Relaxed structures: P63/mmc Ti(10-11) on Pnma SrRuO3(010)

4 cells of Ti(10-11) on 2 of SrRuO3(010), with [1-210] along [001]; the film is strained by +4.6% and −5.0% in the plane and +0.3% along its normal. The learned potential PET-MAD placed the film on the substrate, for up to three pairs of terminations. DFT then relaxed up to 6 Å on each side of the interface, with the rest of the substrate held and the rest of the film rigid, and the same atoms of each slab alone.

The interface (36 O, 12 Ru, 12 Sr and 48 Ti atoms), relaxed in r2SCAN+rVV10:
108
Lattice="0 5.5681 0 -11.063 0 0 0 0 35.84" pbc="T T F"
Sr -8.421 0.018 6.508
Sr -2.889 0.018 6.508
Sr -5.655 2.766 6.508
Sr -0.124 2.766 6.508
O -8.277 3.092 6.508
O -2.745 3.092 6.508
O -11.043 5.261 6.508
O -5.511 5.261 6.508
O -7.076 1.23 8.245
O -1.545 1.23 8.245
O -9.842 1.554 8.245
O -4.31 1.554 8.245
Ru -5.532 0 8.47
Ru 0 0 8.47
Ru -8.297 2.784 8.47
Ru -2.766 2.784 8.47
O -6.753 4.014 8.695
O -1.221 4.014 8.695
O -9.518 4.338 8.695
O -3.987 4.338 8.695
O -5.552 0.307 10.432
O -0.02 0.307 10.432
O -8.318 2.476 10.432
O -2.786 2.476 10.432
Sr -10.939 2.802 10.432
Sr -5.408 2.802 10.432
Sr -8.174 5.55 10.432
Sr -2.642 5.55 10.432
O -3.993 4.338 12.139
O -6.755 4.021 12.173
O -1.226 4.027 12.159
O -9.524 4.327 12.155
Ru -11.06 0.008 12.377
Ru -5.528 0.016 12.378
Ru -8.297 2.771 12.38
Ru -2.763 2.788 12.374
O -7.073 1.232 12.61
O -1.526 1.252 12.6
O -9.829 1.54 12.597
O -4.303 1.559 12.586
Sr -2.862 0.011 14.284
Sr -5.642 2.82 14.284
Sr -0.091 2.765 14.319
O -8.294 3.034 14.329
O -2.771 3.072 14.305
O -11.034 5.304 14.33
O -5.457 5.337 14.318
Sr -8.426 5.537 14.315
O -7.295 1.013 16.284
O -1.739 1.1 16.276
O -9.996 1.668 16.348
Ru -5.523 0.077 16.446
O -4.557 1.881 16.362
Ru -8.289 2.757 16.449
Ru -2.774 2.874 16.437
O -0.975 3.756 16.448
O -6.551 3.852 16.441
O -9.36 4.486 16.502
O -3.728 4.695 16.518
Ru -0.034 5.513 16.455
Ti -1.627 1.136 18.128
Ti -7.075 1.041 18.154
Ti -9.864 1.382 18.197
Ti -4.341 2.09 18.216
Ti -1.332 3.835 18.271
Ti -6.706 3.909 18.258
Ti -9.526 4.129 18.306
Ti -4.027 4.897 18.335
Ti -0.03 2.531 20.349
Ti -8.274 5.292 20.433
Ti -2.898 0.952 20.546
Ti -0.03 5.323 20.455
Ti -5.659 0.905 20.552
Ti -8.283 2.478 20.619
Ti -5.422 3.684 20.558
Ti -2.639 3.734 20.74
Ti -9.839 1.05 22.647
Ti -9.822 3.889 22.633
Ti -4.251 2.348 22.68
Ti -4.265 5.147 22.665
Ti -6.91 1.018 22.911
Ti -1.379 2.41 22.911
Ti -6.91 3.802 22.911
Ti -1.379 5.194 22.911
Ti -3.034 1.019 24.87
Ti -8.565 2.411 24.87
Ti -3.034 3.803 24.87
Ti -8.565 5.195 24.87
Ti -0.087 1.02 25.111
Ti -5.618 2.412 25.111
Ti -0.087 3.804 25.111
Ti -5.618 5.196 25.111
Ti -7.194 1.018 27.117
Ti -1.662 2.41 27.117
Ti -7.194 3.802 27.117
Ti -1.662 5.194 27.117
Ti -4.269 1.014 27.404
Ti -9.8 2.406 27.404
Ti -4.269 3.798 27.404
Ti -9.8 5.19 27.404
Ti -0.355 1.014 29.191
Ti -5.886 2.406 29.191
Ti -0.355 3.798 29.191
Ti -5.886 5.19 29.191
Ti -8.535 1.015 29.431
Ti -3.003 2.407 29.431
Ti -8.535 3.799 29.431
Ti -3.003 5.191 29.431

The slab of Pnma SrRuO3(010) alone (36 O, 12 Ru and 12 Sr atoms), relaxed in r2SCAN+rVV10:
60
Lattice="0 5.5681 0 -11.063 0 0 0 0 23.04" pbc="T T F"
Sr -8.421 0.018 6.502
Sr -2.889 0.018 6.502
Sr -5.655 2.766 6.502
Sr -0.124 2.766 6.502
O -8.277 3.092 6.502
O -2.745 3.092 6.502
O -11.043 5.261 6.502
O -5.511 5.261 6.502
O -7.076 1.23 8.239
O -1.545 1.23 8.239
O -9.842 1.554 8.239
O -4.31 1.554 8.239
Ru -5.532 0 8.464
Ru 0 0 8.464
Ru -8.297 2.784 8.464
Ru -2.766 2.784 8.464
O -6.753 4.014 8.69
O -1.221 4.014 8.69
O -9.518 4.338 8.69
O -3.987 4.338 8.69
O -5.552 0.307 10.426
O -0.02 0.307 10.426
O -8.318 2.476 10.426
O -2.786 2.476 10.426
Sr -10.939 2.802 10.426
Sr -5.408 2.802 10.426
Sr -8.174 5.55 10.426
Sr -2.642 5.55 10.426
O -6.753 4.012 12.13
O -1.221 4.012 12.13
O -9.518 4.34 12.13
O -3.987 4.34 12.13
Ru -5.533 0.011 12.357
Ru -0.002 0.011 12.357
Ru -8.299 2.773 12.357
Ru -2.767 2.773 12.357
O -7.082 1.226 12.615
O -1.551 1.226 12.615
O -9.848 1.558 12.615
O -4.317 1.558 12.615
O -8.269 3.148 14.303
O -2.737 3.148 14.303
O -11.035 5.205 14.303
O -5.503 5.205 14.303
Sr -8.404 0.036 14.411
Sr -2.872 0.036 14.411
Sr -5.638 2.748 14.411
Sr -0.106 2.748 14.411
O -7.015 1.311 16.048
O -1.483 1.311 16.048
O -9.781 1.473 16.048
O -4.25 1.473 16.048
Ru -8.326 2.835 16.207
Ru -2.795 2.835 16.207
Ru -5.561 5.517 16.207
Ru -0.029 5.517 16.207
O -6.835 4.081 16.483
O -1.304 4.081 16.483
O -9.601 4.271 16.482
O -4.07 4.271 16.482

The strained slab of P63/mmc Ti(10-11) alone (48 Ti atoms), relaxed in r2SCAN+rVV10:
48
Lattice="0 5.5681 0 -11.063 0 0 0 0 25.6" pbc="T T F"
Ti -1.313 1.041 7.24
Ti -6.845 2.431 7.24
Ti -1.312 3.824 7.24
Ti -6.844 5.217 7.24
Ti -9.471 1.043 7.446
Ti -3.939 2.435 7.446
Ti -9.469 3.827 7.451
Ti -3.938 5.219 7.45
Ti -5.57 1.042 9.305
Ti -0.039 2.434 9.305
Ti -5.572 3.826 9.304
Ti -0.04 5.218 9.304
Ti -2.717 1.045 9.504
Ti -8.248 2.435 9.504
Ti -2.717 3.827 9.504
Ti -8.249 5.221 9.504
Ti -9.767 1.044 11.556
Ti -4.236 2.436 11.556
Ti -9.768 3.828 11.556
Ti -4.236 5.22 11.555
Ti -6.847 1.044 11.818
Ti -1.316 2.436 11.818
Ti -6.847 3.828 11.818
Ti -1.316 5.22 11.818
Ti -2.971 1.045 13.778
Ti -8.502 2.437 13.778
Ti -2.971 3.829 13.778
Ti -8.502 5.221 13.778
Ti -0.024 1.046 14.018
Ti -5.555 2.438 14.018
Ti -0.024 3.83 14.018
Ti -5.555 5.222 14.018
Ti -7.131 1.044 16.024
Ti -1.599 2.436 16.024
Ti -7.131 3.828 16.024
Ti -1.599 5.22 16.024
Ti -4.206 1.04 16.312
Ti -9.737 2.432 16.312
Ti -4.206 3.824 16.312
Ti -9.737 5.216 16.312
Ti -0.292 1.04 18.098
Ti -5.823 2.432 18.098
Ti -0.292 3.824 18.098
Ti -5.823 5.216 18.098
Ti -8.472 1.041 18.339
Ti -2.94 2.433 18.339
Ti -8.472 3.825 18.339
Ti -2.94 5.217 18.339
